Relaxed structures: P6222 NbGe2(10-10) on Fm-3m PrH2(110)

2 cells of NbGe2(10-10) on 3 of PrH2(110), with [0001] along [1-1-2]; the film is strained by +0.3% and −3.2% in the plane and +0.7% along its normal. The learned potential PET-MAD placed the film on the substrate, for up to three pairs of terminations. DFT then relaxed up to 6 Å on each side of the interface, with the rest of the substrate held and the rest of the film rigid, and the same atoms of each slab alone.

The strained slab of P6222 NbGe2(10-10) alone (36 Ge and 18 Nb atoms), relaxed in r2SCAN+rVV10:
54
Lattice="3.9185 5.5415 0 -7.8369 5.5415 0 0 0 25.6" pbc="T T F"
Ge -2.116 1.575 6.848
Ge -6.035 4.345 6.848
Ge 2.071 3.883 6.851
Ge -1.847 6.654 6.851
Ge -1.982 4.114 7.494
Ge -5.9 6.885 7.494
Nb 0.261 5.309 8.261
Nb 3.612 5.691 8.262
Nb -3.657 8.08 8.261
Nb -0.307 8.462 8.262
Ge -0.023 2.729 8.931
Ge -3.941 5.5 8.931
Ge 2.223 3.885 9.649
Ge -1.695 6.656 9.649
Ge 1.65 7.115 9.647
Ge -2.269 9.886 9.647
Nb -1.982 4.115 10.47
Nb -5.901 6.886 10.47
Ge 0.324 5.264 11.092
Ge 3.547 5.737 11.091
Ge -3.594 8.035 11.092
Ge -0.371 8.508 11.091
Ge -0.024 2.73 11.813
Ge -3.942 5.5 11.813
Nb 2.271 3.898 12.574
Nb -1.648 6.669 12.574
Nb 1.6 7.103 12.573
Nb -2.319 9.874 12.573
Ge -1.983 4.115 13.33
Ge -5.902 6.886 13.33
Ge 0.289 5.298 14.046
Ge 3.578 5.705 14.04
Ge -3.63 8.069 14.046
Ge -0.341 8.476 14.04
Nb -0.022 2.73 14.708
Nb -3.941 5.5 14.708
Ge 2.251 3.867 15.503
Ge -1.667 6.638 15.503
Ge 1.614 7.138 15.496
Ge -2.304 9.909 15.496
Ge -1.983 4.116 16.075
Ge -5.901 6.887 16.075
Nb 0.307 5.277 16.861
Nb 3.565 5.731 16.855
Nb -3.612 8.048 16.861
Nb -0.353 8.502 16.855
Ge -0.029 2.73 17.753
Ge -3.947 5.501 17.753
Ge 2.468 3.888 18.495
Ge -1.45 6.659 18.495
Ge 1.394 7.126 18.5
Ge -2.525 9.897 18.5
Nb -1.984 4.119 18.743
Nb -5.902 6.89 18.743

The interface (36 Ge, 36 H, 18 Nb and 18 Pr atoms), relaxed in r2SCAN+rVV10:
108
Lattice="3.9185 5.5415 0 -7.8369 5.5415 0 0 0 38.4" pbc="T T F"
H -0.001 1.442 7.144
H -3.919 6.984 7.144
H 0 6.984 7.144
H -3.922 4.101 7.153
H -0.004 4.101 7.153
H -3.922 9.643 7.153
Pr -1.958 2.776 7.388
Pr 1.961 2.776 7.388
Pr -1.958 8.318 7.388
H -1.968 1.394 9.211
H -1.965 4.153 9.209
H 1.953 4.153 9.209
Pr -3.923 5.543 9.177
Pr -0.004 5.543 9.177
Pr 3.914 5.543 9.177
H -5.886 6.935 9.211
H -1.968 6.935 9.211
H -1.965 9.694 9.209
H -0.004 1.355 11.22
Pr -1.961 2.773 11.226
Pr 1.958 2.773 11.226
H -3.925 4.19 11.221
H -0.006 4.19 11.221
H -3.923 6.896 11.22
H -0.004 6.896 11.22
Pr -1.961 8.314 11.226
H -3.925 9.732 11.221
H -1.957 1.389 13.166
H 1.956 4.129 13.207
H -1.963 4.155 13.167
Pr -7.82 5.532 13.177
Pr -0.001 5.543 13.196
Pr -3.937 5.553 13.177
H -5.884 6.937 13.168
H -1.957 6.957 13.206
H -1.955 9.69 13.169
H 0.011 1.453 15.087
Pr -1.958 2.771 15.106
H -3.927 4.089 15.084
H -0.02 4.154 15.15
Pr 1.954 2.782 15.16
H -3.937 6.936 15.181
H 0.022 6.931 15.151
Pr -1.952 8.303 15.161
H -3.898 9.691 15.181
H 1.918 4.264 16.907
H -1.913 6.819 16.907
Pr -3.715 5.43 16.989
Pr 3.72 5.652 16.992
Pr 0.002 5.541 17.166
H -2.015 1.592 17.279
H -1.898 3.948 17.28
H -5.852 4.411 17.474
H -5.896 6.668 17.477
Nb -1.954 2.769 18.857
Nb -5.873 5.538 19.15
Ge 0.285 3.9 19.605
Ge -3.728 6.987 19.585
Ge -0.273 7.177 19.607
Ge -4.097 9.626 19.582
Ge -0.026 1.388 20.143
Ge -3.882 4.148 20.144
Nb -1.63 5.377 21.015
Nb 1.641 5.7 21.015
Nb -5.608 8.075 21.162
Nb -2.217 8.542 21.162
Ge -1.954 2.767 21.738
Ge -5.873 5.538 21.883
Ge 0.263 3.942 22.49
Ge -3.614 6.693 22.484
Ge -0.252 7.134 22.49
Ge -4.212 9.925 22.483
Nb -0.001 1.388 23.227
Nb -3.907 4.147 23.228
Ge -1.606 5.31 23.907
Ge 1.616 5.766 23.905
Ge -5.526 8.078 23.937
Ge -2.3 8.54 23.936
Ge -1.954 2.768 24.631
Ge -5.872 5.539 24.631
Nb 0.341 3.935 25.39
Nb -3.577 6.706 25.39
Nb -0.33 7.141 25.388
Nb -4.249 9.911 25.388
Ge 0.004 1.381 26.179
Ge -3.914 4.152 26.179
Ge -1.649 5.325 26.86
Ge 1.653 5.755 26.854
Ge -5.568 8.096 26.86
Ge -2.265 8.526 26.854
Nb -1.952 2.767 27.5
Nb -5.871 5.538 27.5
Ge 0.343 3.89 28.289
Ge -3.575 6.661 28.289
Ge -0.338 7.194 28.29
Ge -4.256 9.965 28.29
Ge 0.001 1.386 29.138
Ge -3.917 4.157 29.138
Nb -1.589 5.285 29.665
Nb 1.595 5.796 29.664
Nb -5.507 8.055 29.665
Nb -2.324 8.567 29.664
Ge -1.959 2.77 30.436
Ge -5.878 5.541 30.436
Ge 0.427 3.717 31.106
Ge -3.491 6.487 31.106
Ge -0.422 7.372 31.115
Ge -4.341 10.143 31.115

The strained slab of P6222 NbGe2(10-10) alone (36 Ge and 18 Nb atoms), relaxed in r2SCAN+rVV10:
54
Lattice="3.9185 5.5415 0 -7.8369 5.5415 0 0 0 25.6" pbc="T T F"
Nb -1.958 2.767 6.856
Nb -5.877 5.538 6.856
Ge 0.226 4.127 7.084
Ge -3.693 6.898 7.084
Ge -0.219 6.941 7.081
Ge -4.138 9.712 7.081
Ge 0 1.38 7.911
Ge -3.918 4.151 7.911
Nb -1.654 5.319 8.706
Nb 1.657 5.752 8.708
Nb -5.572 8.09 8.706
Nb -2.262 8.523 8.708
Ge -1.958 2.765 9.509
Ge -5.876 5.536 9.509
Ge 0.288 3.929 10.087
Ge -3.63 6.7 10.087
Ge -0.285 7.143 10.087
Ge -4.204 9.914 10.087
Nb 0.002 1.38 10.874
Nb -3.917 4.151 10.874
Ge -1.607 5.313 11.544
Ge 1.61 5.758 11.543
Ge -5.525 8.084 11.544
Ge -2.308 8.528 11.543
Ge -1.957 2.766 12.263
Ge -5.876 5.537 12.263
Nb 0.338 3.933 13.021
Nb -3.581 6.704 13.021
Nb -0.334 7.138 13.019
Nb -4.252 9.909 13.019
Ge 0.001 1.379 13.811
Ge -3.918 4.149 13.811
Ge -1.653 5.323 14.492
Ge 1.65 5.753 14.485
Ge -5.571 8.093 14.492
Ge -2.269 8.524 14.485
Nb -1.956 2.765 15.131
Nb -5.874 5.535 15.131
Ge 0.34 3.888 15.921
Ge -3.579 6.658 15.921
Ge -0.341 7.192 15.922
Ge -4.26 9.963 15.922
Ge -0.002 1.384 16.77
Ge -3.921 4.155 16.77
Nb -1.592 5.282 17.297
Nb 1.591 5.794 17.295
Nb -5.51 8.053 17.297
Nb -2.327 8.565 17.295
Ge -1.963 2.768 18.068
Ge -5.881 5.538 18.068
Ge 0.423 3.714 18.738
Ge -3.495 6.485 18.738
Ge -0.425 7.37 18.747
Ge -4.344 10.141 18.747
